Relaxed structures: I4/mmm TiH2(101) on Fm-3m Cu(111)

8 cells of TiH2(101) on 12 of Cu(111), with [10-1] along [10-1]; the film is strained by +2.6% and −3.9% in the plane and +0.6% along its normal. The learned potential PET-MAD placed the film on the substrate, for up to three pairs of terminations. DFT then relaxed up to 6 Å on each side of the interface, with the rest of the substrate held and the rest of the film rigid, and the same atoms of each slab alone.

The interface (72 Cu, 64 H and 32 Ti atoms), relaxed in r2SCAN+rVV10:
168
Lattice="-5.0479 0 0 0 -13.1148 0 0 0 34.56" pbc="T T F"
Cu -3.785 -12.391 6.787
Cu -1.261 -12.391 6.787
Cu -5.047 -10.205 6.787
Cu -2.523 -10.205 6.787
Cu -3.785 -8.019 6.787
Cu -1.261 -8.019 6.787
Cu -5.047 -5.834 6.787
Cu -2.523 -5.834 6.787
Cu -3.785 -3.648 6.787
Cu -1.261 -3.648 6.787
Cu -5.047 -1.462 6.787
Cu -2.523 -1.462 6.787
Cu -2.524 -11.663 8.814
Cu 0 -11.663 8.814
Cu -3.786 -9.477 8.814
Cu -1.262 -9.477 8.814
Cu -2.524 -7.291 8.814
Cu 0 -7.291 8.814
Cu -3.786 -5.106 8.814
Cu -1.262 -5.106 8.814
Cu -2.524 -2.92 8.814
Cu 0 -2.92 8.814
Cu -3.786 -0.734 8.814
Cu -1.262 -0.734 8.814
Cu -5.043 -13.113 10.847
Cu -2.519 -13.113 10.847
Cu -3.781 -10.927 10.847
Cu -1.257 -10.927 10.847
Cu -5.043 -8.741 10.847
Cu -2.519 -8.741 10.847
Cu -3.781 -6.555 10.847
Cu -1.257 -6.555 10.847
Cu -5.043 -4.369 10.847
Cu -2.519 -4.369 10.847
Cu -3.781 -2.184 10.847
Cu -1.257 -2.184 10.847
Cu -3.797 -12.376 12.902
Cu -1.261 -12.377 12.909
Cu -5.045 -10.188 12.906
Cu -2.526 -10.199 12.904
Cu -3.796 -8.011 12.909
Cu -1.272 -8.013 12.901
Cu -2.524 -5.825 12.873
Cu -0.008 -5.831 12.902
Cu -3.788 -3.638 12.893
Cu -1.278 -3.63 12.894
Cu -5.045 -1.444 12.88
Cu -2.525 -1.444 12.915
Cu -2.547 -7.263 14.937
Cu -3.776 -5.132 14.915
Cu -1.292 -5.102 14.931
Cu -0.027 -2.906 14.898
Cu -2.551 -11.691 14.951
Cu -0.015 -11.64 14.981
Cu -3.768 -9.484 14.978
Cu -1.263 -9.485 14.953
Cu -0.045 -7.314 14.984
Cu -2.565 -2.918 14.993
Cu -1.232 -0.754 14.959
Cu -3.803 -0.73 14.959
Cu -5.011 -4.373 16.826
Cu -1.381 -10.933 16.991
Cu -2.453 -8.643 16.955
Cu -3.905 -6.59 17.016
Cu -1.325 -6.483 17.046
Cu -1.325 -2.266 17.05
Cu -3.918 -2.157 17.019
Cu -2.462 -0.106 16.954
Cu -5.019 -13.044 17.054
Cu -3.796 -10.938 17.069
Cu -5.011 -8.827 17.053
Cu -2.564 -4.38 17.084
H -4.727 -12.615 18.75
H -2.109 -10.932 18.694
H -4.727 -9.249 18.75
H -2.164 -7.693 18.674
H -4.622 -6.07 18.682
H -4.621 -2.681 18.683
H -2.165 -1.06 18.675
H -2.195 -4.375 18.785
Ti -0.408 -4.376 19.304
Ti -2.969 -12.53 19.373
Ti -0.375 -10.933 19.398
Ti -2.969 -9.335 19.373
Ti -0.441 -7.625 19.406
Ti -2.903 -6.031 19.407
Ti -2.903 -2.72 19.409
Ti -0.442 -1.124 19.407
H -1.202 -12.568 20.047
H -1.202 -9.296 20.047
H -3.711 -7.668 20.044
H -3.712 -4.375 20.04
H -3.711 -1.081 20.046
H -3.697 -10.932 20.073
H -1.155 -5.986 20.051
H -1.155 -2.764 20.051
H -2.902 -12.569 21.301
H -0.383 -10.931 21.309
H -2.902 -9.294 21.301
H -0.375 -7.654 21.312
H -2.897 -6.009 21.31
H -0.37 -4.374 21.274
H -2.897 -2.739 21.311
H -0.374 -1.093 21.313
Ti -1.157 -12.571 21.983
Ti -3.68 -10.931 21.979
Ti -1.157 -9.291 21.983
Ti -3.669 -7.655 21.978
Ti -1.143 -6.007 21.971
Ti -3.684 -4.374 21.979
Ti -1.143 -2.74 21.972
Ti -3.669 -1.093 21.978
H -4.432 -12.572 22.618
H -1.909 -10.931 22.618
H -4.432 -9.29 22.617
H -1.901 -7.647 22.62
H -4.425 -6.015 22.618
H -1.907 -4.374 22.611
H -4.425 -2.732 22.618
H -1.901 -1.1 22.62
H -1.037 -12.57 23.882
H -3.561 -10.931 23.882
H -1.037 -9.291 23.882
H -3.561 -7.652 23.882
H -1.037 -6.013 23.882
H -3.561 -4.373 23.882
H -1.037 -2.734 23.882
H -3.561 -1.094 23.882
Ti -4.318 -12.568 24.521
Ti -1.794 -10.929 24.521
Ti -4.318 -9.29 24.521
Ti -1.794 -7.65 24.521
Ti -4.318 -6.011 24.521
Ti -1.794 -4.372 24.521
Ti -4.318 -2.732 24.521
Ti -1.794 -1.093 24.521
H -2.549 -12.57 25.191
H -0.025 -10.931 25.191
H -2.549 -9.292 25.191
H -0.025 -7.652 25.191
H -2.549 -6.013 25.191
H -0.025 -4.374 25.191
H -2.549 -2.735 25.191
H -0.025 -1.095 25.191
H -4.248 -12.568 26.433
H -1.724 -10.929 26.433
H -4.248 -9.289 26.433
H -1.724 -7.65 26.433
H -4.248 -6.011 26.433
H -1.724 -4.371 26.433
H -4.248 -2.732 26.433
H -1.724 -1.093 26.433
Ti -2.477 -12.568 27.037
Ti -5.001 -10.928 27.037
Ti -2.477 -9.289 27.037
Ti -5.001 -7.65 27.037
Ti -2.477 -6.01 27.037
Ti -5.001 -4.371 27.037
Ti -2.477 -2.732 27.037
Ti -5.001 -1.092 27.037
H -0.75 -12.566 27.84
H -3.274 -10.927 27.84
H -0.75 -9.288 27.84
H -3.274 -7.648 27.84
H -0.75 -6.009 27.84
H -3.274 -4.369 27.84
H -0.75 -2.73 27.84
H -3.274 -1.091 27.84

The strained slab of I4/mmm TiH2(101) alone (64 H and 32 Ti atoms), relaxed in r2SCAN+rVV10:
96
Lattice="-5.0479 0 0 0 -13.1148 0 0 0 22.4" pbc="T T F"
H -4.793 -12.562 6.512
H -2.269 -10.922 6.512
H -4.793 -9.283 6.511
H -2.269 -7.644 6.511
H -4.793 -6.004 6.511
H -2.269 -4.365 6.512
H -4.793 -2.726 6.512
H -2.269 -1.086 6.512
Ti -3.07 -12.562 7.373
Ti -0.546 -10.922 7.373
Ti -3.07 -9.283 7.373
Ti -0.546 -7.644 7.373
Ti -3.07 -6.004 7.373
Ti -0.545 -4.365 7.373
Ti -3.07 -2.726 7.373
Ti -0.546 -1.086 7.373
H -1.299 -12.562 7.964
H -3.823 -10.922 7.964
H -1.299 -9.283 7.964
H -3.823 -7.644 7.964
H -1.299 -6.004 7.964
H -3.823 -4.365 7.964
H -1.299 -2.726 7.964
H -3.823 -1.086 7.964
H -2.969 -12.562 9.239
H -0.445 -10.923 9.239
H -2.969 -9.284 9.239
H -0.445 -7.644 9.239
H -2.969 -6.005 9.239
H -0.445 -4.366 9.239
H -2.969 -2.727 9.239
H -0.445 -1.087 9.239
Ti -1.204 -12.562 9.923
Ti -3.728 -10.923 9.923
Ti -1.204 -9.284 9.923
Ti -3.728 -7.644 9.923
Ti -1.204 -6.005 9.923
Ti -3.728 -4.366 9.923
Ti -1.204 -2.727 9.923
Ti -3.727 -1.087 9.922
H -4.484 -12.563 10.564
H -1.96 -10.924 10.564
H -4.484 -9.284 10.564
H -1.96 -7.645 10.564
H -4.484 -6.005 10.564
H -1.96 -4.366 10.564
H -4.484 -2.727 10.564
H -1.96 -1.087 10.564
H -1.071 -12.565 11.822
H -3.595 -10.926 11.822
H -1.071 -9.286 11.822
H -3.595 -7.647 11.822
H -1.071 -6.008 11.822
H -3.595 -4.368 11.822
H -1.071 -2.729 11.822
H -3.595 -1.089 11.822
Ti -4.352 -12.563 12.46
Ti -1.828 -10.924 12.46
Ti -4.352 -9.285 12.46
Ti -1.828 -7.645 12.46
Ti -4.352 -6.006 12.46
Ti -1.828 -4.367 12.46
Ti -4.352 -2.727 12.46
Ti -1.828 -1.088 12.46
H -2.583 -12.566 13.131
H -0.059 -10.926 13.131
H -2.583 -9.287 13.131
H -0.059 -7.648 13.131
H -2.583 -6.008 13.131
H -0.059 -4.369 13.131
H -2.583 -2.73 13.131
H -0.059 -1.09 13.131
H -4.282 -12.563 14.373
H -1.758 -10.924 14.373
H -4.282 -9.284 14.373
H -1.758 -7.645 14.373
H -4.282 -6.006 14.373
H -1.758 -4.367 14.373
H -4.282 -2.727 14.373
H -1.758 -1.088 14.373
Ti -2.511 -12.563 14.976
Ti -5.035 -10.924 14.976
Ti -2.511 -9.284 14.976
Ti -5.035 -7.645 14.976
Ti -2.511 -6.005 14.976
Ti -5.035 -4.366 14.976
Ti -2.511 -2.727 14.976
Ti -5.035 -1.087 14.976
H -0.784 -12.561 15.779
H -3.308 -10.922 15.779
H -0.784 -9.283 15.779
H -3.308 -7.643 15.779
H -0.784 -6.004 15.779
H -3.308 -4.365 15.779
H -0.784 -2.725 15.779
H -3.308 -1.086 15.779
